Relaxed structures from a DFT study of CH4 adsorbed on bare monoclinic HfO2(001)

They can include metastable forms and reference structures, such as a clean host or a free molecule. Learned potentials proposed many of the starting structures, and made any amorphous part.

A slab (CH4Hf32O64), relaxed in r2SCAN+rVV10 with the first 24 atoms held:
101
Lattice="10.179 0 0 0 10.3684 0 0 0 27" pbc="T T F"
O 4.043 3.686 5
O 9.132 3.686 5
O 4.043 8.87 5
O 9.132 8.87 5
O 1.29 1.035 5.263
O 6.38 1.035 5.263
O 1.29 6.219 5.263
O 6.38 6.219 5.263
Hf 2.806 4.949 5.895
Hf 7.896 4.949 5.895
Hf 2.806 10.133 5.895
Hf 7.896 10.133 5.895
Hf 0.106 2.399 6.099
Hf 5.196 2.399 6.099
Hf 0.106 7.583 6.099
Hf 5.196 7.583 6.099
O 1.55 3.67 6.667
O 6.64 3.67 6.667
O 1.55 8.854 6.667
O 6.64 8.854 6.667
O 3.633 1.3 6.998
O 8.723 1.3 6.998
O 3.633 6.484 6.998
O 8.723 6.484 6.998
O 3.923 3.967 7.599
O 9.017 3.966 7.591
O 3.924 9.15 7.595
O 9.014 9.151 7.594
O 0.874 1.6 7.984
O 5.964 1.601 7.986
O 0.875 6.784 7.986
O 5.962 6.786 7.987
Hf 2.459 2.817 8.474
Hf 7.553 2.817 8.47
Hf 2.461 8.001 8.474
Hf 7.551 8.001 8.472
Hf 4.744 0.238 8.816
Hf 9.834 0.24 8.816
Hf 4.744 5.425 8.819
Hf 9.835 5.422 8.817
O 1.23 4.18 9.294
O 6.322 4.184 9.285
O 1.227 9.363 9.292
O 6.318 9.362 9.293
O 3.199 1.323 9.724
O 8.287 1.324 9.723
O 3.195 6.507 9.73
O 8.288 6.508 9.725
O 3.585 3.867 10.222
O 8.682 3.867 10.202
O 3.584 9.045 10.212
O 8.673 9.05 10.211
O 0.469 1.016 10.64
O 5.551 1.004 10.648
O 0.465 6.197 10.649
O 5.552 6.192 10.652
Hf 7.133 4.95 11.112
Hf 2.042 4.956 11.124
Hf 2.043 10.139 11.117
Hf 7.128 10.132 11.12
Hf 4.326 2.372 11.466
Hf 9.417 2.38 11.462
Hf 4.316 7.552 11.475
Hf 9.408 7.56 11.465
O 5.928 3.569 11.925
O 0.81 8.786 11.948
O 0.838 3.584 11.952
O 5.904 8.772 11.952
O 2.853 1.234 12.343
O 7.947 1.23 12.339
O 7.938 6.412 12.344
O 2.854 6.402 12.359
O 8.26 3.892 12.91
O 3.146 9.083 12.924
O 8.235 9.078 12.934
O 3.162 3.897 12.975
O 0.143 1.527 13.268
O 5.226 1.532 13.278
O 0.133 6.716 13.278
O 5.214 6.71 13.29
Hf 1.588 2.794 13.842
Hf 6.705 2.784 13.809
Hf 1.578 7.996 13.833
Hf 6.668 7.981 13.837
Hf 3.973 0.241 14.037
Hf 9.068 0.242 14.036
Hf 9.046 5.437 14.036
Hf 3.966 5.432 14.089
O 5.578 4.189 14.629
O 0.376 4.158 14.662
O 5.488 9.347 14.675
O 0.398 9.354 14.682
O 2.724 1.483 14.941
O 7.841 1.503 14.938
O 7.824 6.707 14.942
O 2.749 6.764 14.938
H 2.265 4.501 16.073
H 4.048 4.074 16.266
C 3.077 4.222 16.753
H 2.82 3.274 17.22
H 3.161 5.018 17.49

A slab (CH4Hf32O64), relaxed in r2SCAN+rVV10 with the first 24 atoms held:
101
Lattice="10.179 0 0 0 10.3684 0 0 0 27" pbc="T T F"
O 4.043 3.686 5
O 9.132 3.686 5
O 4.043 8.87 5
O 9.132 8.87 5
O 1.29 1.035 5.263
O 6.38 1.035 5.263
O 1.29 6.219 5.263
O 6.38 6.219 5.263
Hf 2.806 4.949 5.895
Hf 7.896 4.949 5.895
Hf 2.806 10.133 5.895
Hf 7.896 10.133 5.895
Hf 0.106 2.399 6.099
Hf 5.196 2.399 6.099
Hf 0.106 7.583 6.099
Hf 5.196 7.583 6.099
O 1.55 3.67 6.667
O 6.64 3.67 6.667
O 1.55 8.854 6.667
O 6.64 8.854 6.667
O 3.633 1.3 6.998
O 8.723 1.3 6.998
O 3.633 6.484 6.998
O 8.723 6.484 6.998
O 3.924 3.966 7.595
O 9.014 3.967 7.594
O 3.923 9.151 7.599
O 9.016 9.151 7.592
O 0.875 1.6 7.986
O 5.962 1.602 7.987
O 0.875 6.784 7.984
O 5.964 6.784 7.986
Hf 2.461 2.817 8.474
Hf 7.551 2.817 8.472
Hf 2.459 8.001 8.474
Hf 7.552 8.001 8.47
Hf 4.744 0.241 8.819
Hf 9.835 0.238 8.817
Hf 4.744 5.422 8.816
Hf 9.834 5.425 8.816
O 1.227 4.178 9.292
O 6.318 4.178 9.293
O 1.229 9.363 9.296
O 6.321 9.368 9.286
O 3.195 1.323 9.73
O 8.288 1.324 9.725
O 3.199 6.508 9.724
O 8.287 6.508 9.723
O 3.584 3.861 10.212
O 8.673 3.865 10.211
O 3.585 9.051 10.222
O 8.681 9.051 10.203
O 0.465 1.013 10.648
O 0.469 6.201 10.641
O 5.551 6.189 10.647
O 5.552 1.009 10.651
Hf 7.129 4.949 11.12
Hf 2.042 4.954 11.117
Hf 2.042 10.14 11.124
Hf 7.133 10.134 11.113
Hf 4.316 2.369 11.474
Hf 9.409 2.375 11.465
Hf 4.326 7.556 11.466
Hf 9.418 7.564 11.463
O 0.81 3.601 11.948
O 5.927 8.755 11.928
O 5.905 3.589 11.952
O 0.836 8.771 11.956
O 7.939 1.228 12.344
O 2.855 6.416 12.343
O 7.948 6.415 12.338
O 2.855 1.219 12.357
O 3.147 3.897 12.924
O 8.236 3.894 12.934
O 8.259 9.076 12.912
O 3.162 9.08 12.975
O 0.133 1.53 13.277
O 5.217 1.527 13.288
O 0.145 6.713 13.269
O 5.226 6.715 13.279
Hf 1.579 2.808 13.832
Hf 6.668 2.798 13.837
Hf 1.585 7.983 13.847
Hf 6.704 7.968 13.812
Hf 9.046 0.253 14.036
Hf 3.971 5.426 14.037
Hf 9.07 5.426 14.036
Hf 3.97 0.246 14.086
O 5.574 9.369 14.633
O 0.398 4.167 14.681
O 5.486 4.162 14.676
O 0.374 9.344 14.669
O 7.823 1.523 14.942
O 2.747 1.571 14.936
O 2.724 6.669 14.941
O 7.841 6.686 14.938
H 3.695 8.974 15.985
H 2.067 9.684 16.398
C 3.066 9.442 16.755
H 3.545 10.341 17.14
H 3.001 8.689 17.538

A slab (CH4Hf32O64), relaxed in r2SCAN+rVV10 with the first 24 atoms held:
101
Lattice="10.179 0 0 0 10.3684 0 0 0 27" pbc="T T F"
O 4.043 3.686 5
O 9.132 3.686 5
O 4.043 8.87 5
O 9.132 8.87 5
O 1.29 1.035 5.263
O 6.38 1.035 5.263
O 1.29 6.219 5.263
O 6.38 6.219 5.263
Hf 2.806 4.949 5.895
Hf 7.896 4.949 5.895
Hf 2.806 10.133 5.895
Hf 7.896 10.133 5.895
Hf 0.106 2.399 6.099
Hf 5.196 2.399 6.099
Hf 0.106 7.583 6.099
Hf 5.196 7.583 6.099
O 1.55 3.67 6.667
O 6.64 3.67 6.667
O 1.55 8.854 6.667
O 6.64 8.854 6.667
O 3.633 1.3 6.998
O 8.723 1.3 6.998
O 3.633 6.484 6.998
O 8.723 6.484 6.998
O 3.924 3.966 7.595
O 9.014 3.967 7.594
O 3.923 9.151 7.599
O 9.017 9.151 7.591
O 0.875 1.6 7.986
O 5.962 1.602 7.987
O 0.875 6.785 7.984
O 5.964 6.785 7.986
Hf 2.461 2.817 8.474
Hf 7.551 2.817 8.472
Hf 2.459 8.002 8.474
Hf 7.553 8.001 8.47
Hf 4.744 0.241 8.82
Hf 9.835 0.238 8.817
Hf 4.744 5.422 8.816
Hf 9.834 5.425 8.816
O 1.228 4.178 9.292
O 6.318 4.178 9.293
O 1.23 9.364 9.294
O 6.322 9.368 9.285
O 3.195 1.323 9.731
O 8.288 1.324 9.725
O 3.199 6.507 9.724
O 8.287 6.508 9.723
O 3.584 3.861 10.212
O 8.673 3.865 10.211
O 3.586 9.051 10.222
O 8.682 9.051 10.202
O 0.465 1.012 10.649
O 0.469 6.2 10.64
O 5.551 6.188 10.648
O 5.552 1.008 10.652
Hf 7.128 4.948 11.12
Hf 2.043 4.955 11.117
Hf 2.043 10.14 11.124
Hf 7.133 10.134 11.113
Hf 4.316 2.368 11.475
Hf 9.409 2.376 11.465
Hf 4.326 7.556 11.466
Hf 9.418 7.564 11.462
O 0.81 3.602 11.948
O 5.929 8.753 11.925
O 5.905 3.588 11.952
O 0.838 8.768 11.952
O 7.939 1.228 12.344
O 2.853 6.418 12.344
O 7.947 6.415 12.338
O 2.854 1.218 12.359
O 3.147 3.899 12.924
O 8.236 3.893 12.933
O 8.261 9.076 12.91
O 3.163 9.081 12.976
O 0.133 1.532 13.278
O 5.215 1.526 13.29
O 0.144 6.711 13.268
O 5.226 6.716 13.278
Hf 1.578 2.811 13.832
Hf 6.668 2.796 13.837
Hf 1.589 7.979 13.843
Hf 6.705 7.968 13.809
Hf 9.046 0.253 14.036
Hf 3.973 5.426 14.038
Hf 9.069 5.426 14.036
Hf 3.967 0.247 14.089
O 5.579 9.373 14.629
O 0.398 4.169 14.681
O 5.488 4.163 14.675
O 0.378 9.344 14.663
O 7.824 1.523 14.942
O 2.749 1.579 14.937
O 2.725 6.668 14.942
O 7.841 6.687 14.938
H 2.268 9.685 16.072
H 4.052 9.265 16.271
C 3.079 9.41 16.755
H 2.825 8.46 17.22
H 3.158 10.206 17.492

A slab (CH4Hf32O64), relaxed in r2SCAN+rVV10 with the first 24 atoms held:
101
Lattice="10.179 0 0 0 10.3684 0 0 0 27" pbc="T T F"
O 4.043 3.686 5
O 9.132 3.686 5
O 4.043 8.87 5
O 9.132 8.87 5
O 1.29 1.035 5.263
O 6.38 1.035 5.263
O 1.29 6.219 5.263
O 6.38 6.219 5.263
Hf 2.806 4.949 5.895
Hf 7.896 4.949 5.895
Hf 2.806 10.133 5.895
Hf 7.896 10.133 5.895
Hf 0.106 2.399 6.099
Hf 5.196 2.399 6.099
Hf 0.106 7.583 6.099
Hf 5.196 7.583 6.099
O 1.55 3.67 6.667
O 6.64 3.67 6.667
O 1.55 8.854 6.667
O 6.64 8.854 6.667
O 3.633 1.3 6.998
O 8.723 1.3 6.998
O 3.633 6.484 6.998
O 8.723 6.484 6.998
O 3.924 3.966 7.595
O 9.014 3.967 7.594
O 3.923 9.151 7.599
O 9.017 9.151 7.591
O 0.875 1.6 7.986
O 5.962 1.602 7.987
O 0.875 6.785 7.984
O 5.964 6.785 7.986
Hf 2.461 2.817 8.474
Hf 7.551 2.817 8.472
Hf 2.459 8.002 8.474
Hf 7.553 8.001 8.47
Hf 4.744 0.241 8.82
Hf 9.835 0.238 8.817
Hf 4.744 5.422 8.816
Hf 9.834 5.425 8.816
O 1.228 4.178 9.292
O 6.318 4.178 9.293
O 1.23 9.364 9.294
O 6.322 9.369 9.285
O 3.195 1.323 9.731
O 8.288 1.324 9.725
O 3.199 6.508 9.724
O 8.287 6.508 9.724
O 3.584 3.861 10.212
O 8.673 3.865 10.211
O 3.586 9.051 10.222
O 8.682 9.051 10.202
O 0.465 1.012 10.649
O 0.469 6.2 10.64
O 5.55 6.188 10.648
O 5.552 1.008 10.652
Hf 7.128 4.948 11.12
Hf 2.043 4.955 11.117
Hf 2.043 10.14 11.124
Hf 7.133 10.134 11.112
Hf 4.316 2.368 11.475
Hf 9.409 2.376 11.465
Hf 4.326 7.556 11.466
Hf 9.418 7.564 11.462
O 0.81 3.602 11.948
O 5.929 8.753 11.925
O 5.905 3.588 11.952
O 0.838 8.768 11.952
O 7.939 1.228 12.344
O 2.853 6.418 12.344
O 7.946 6.415 12.338
O 2.854 1.218 12.359
O 3.147 3.899 12.924
O 8.236 3.894 12.933
O 8.261 9.076 12.91
O 3.163 9.081 12.976
O 0.133 1.532 13.278
O 5.215 1.527 13.29
O 0.144 6.711 13.268
O 5.226 6.716 13.279
Hf 1.579 2.811 13.833
Hf 6.668 2.797 13.837
Hf 1.588 7.979 13.843
Hf 6.706 7.967 13.809
Hf 9.046 0.253 14.036
Hf 3.973 5.426 14.038
Hf 9.069 5.426 14.036
Hf 3.967 0.247 14.089
O 5.579 9.373 14.628
O 0.398 4.169 14.681
O 5.488 4.163 14.676
O 0.377 9.344 14.663
O 7.824 1.524 14.942
O 2.749 1.579 14.937
O 2.725 6.668 14.942
O 7.841 6.687 14.938
H 2.259 9.683 16.078
H 4.043 9.253 16.257
C 3.077 9.409 16.752
H 2.824 8.463 17.227
H 3.171 10.208 17.483
